Relaxed structures from a DFT study of a free-standing (011) film of 6 cation layers cut from polar orthorhombic (Pca21) HfO2; polar axis c, with 1 × (F⁻ added on the positive face and O replaced by F on the negative face) per 37 Å² cell

They can include metastable forms, forms that only their symmetry keeps from distorting, and reference structures, such as a clean host or a free molecule. Many lattices were held, and may come from another functional. Learned potentials proposed many of the starting structures, and made any amorphous part.

A film (2 F, 12 Hf and 23 O atoms), relaxed in r2SCAN+rVV10:
37
Lattice="5.2247 0 0 0 7.1084 0 0 0 25.4" pbc="T T F"
F 5.203 6.695 7.024
O 4.034 1.721 8.717
Hf 0.139 0.145 8.837
O 1.35 1.801 8.804
O 3.553 4.406 9.219
O 0.894 5.247 9.214
Hf 0.027 3.37 9.283
Hf 2.77 1.649 10.338
O 3.951 6.912 10.367
Hf 2.466 5.337 10.554
O 1.33 0.141 10.706
O 4.458 2.685 11.029
O 1.665 3.358 10.98
O 3.89 5.114 12.211
Hf 5.046 7.008 12.286
O 3.241 0.926 12.539
O 1.283 5.42 12.5
Hf 0.197 3.592 12.555
O 0.68 1.56 13.1
O 3.974 3.312 14.015
Hf 2.818 5.249 14.058
Hf 2.435 1.666 14.201
O 1.401 3.624 14.33
O 4.568 6.381 14.338
O 1.924 6.852 14.907
O 3.825 1.553 15.815
Hf 5.059 3.369 15.831
O 3.352 4.598 16.035
O 1.215 1.813 16.113
Hf 0.1 7.047 16.191
O 0.684 5.05 16.6
Hf 2.695 1.574 17.571
Hf 2.41 5.25 17.636
O 3.87 6.828 17.651
F 4.634 2.675 17.791
O 1.42 0.012 17.913
O 2.273 3.398 18.376

A film (2 F, 12 Hf and 23 O atoms), relaxed in r2SCAN+rVV10:
37
Lattice="5.2247 0 0 0 7.1084 0 0 0 26.6" pbc="T T F"
F 0.005 6.703 7.005
O 4.031 1.709 8.716
Hf 0.137 0.142 8.822
O 1.345 1.804 8.796
O 3.525 4.351 9.234
O 0.87 5.235 9.21
Hf 0.022 3.354 9.307
Hf 2.762 1.652 10.333
O 3.933 6.895 10.352
Hf 2.447 5.324 10.547
O 1.329 0.139 10.682
O 1.638 3.346 10.989
O 4.461 2.643 11.056
O 3.878 5.054 12.184
Hf 5.04 7.014 12.241
O 1.286 5.417 12.472
O 3.218 0.921 12.554
Hf 0.197 3.581 12.591
O 0.673 1.552 13.094
Hf 2.845 5.236 14.024
O 3.964 3.292 14.128
Hf 2.385 1.644 14.208
O 4.626 6.363 14.178
O 1.446 3.607 14.309
O 1.88 6.814 14.908
O 3.923 1.302 15.776
Hf 4.95 3.254 15.966
O 3.733 5.042 15.994
Hf 0.089 6.62 16.139
O 1.235 1.842 16.235
O 0.947 4.722 16.713
Hf 2.808 1.287 17.439
O 3.645 3.128 17.653
Hf 2.643 5.194 17.786
O 4.009 6.799 17.83
O 1.478 6.901 17.781
F 2.37 4.617 19.595
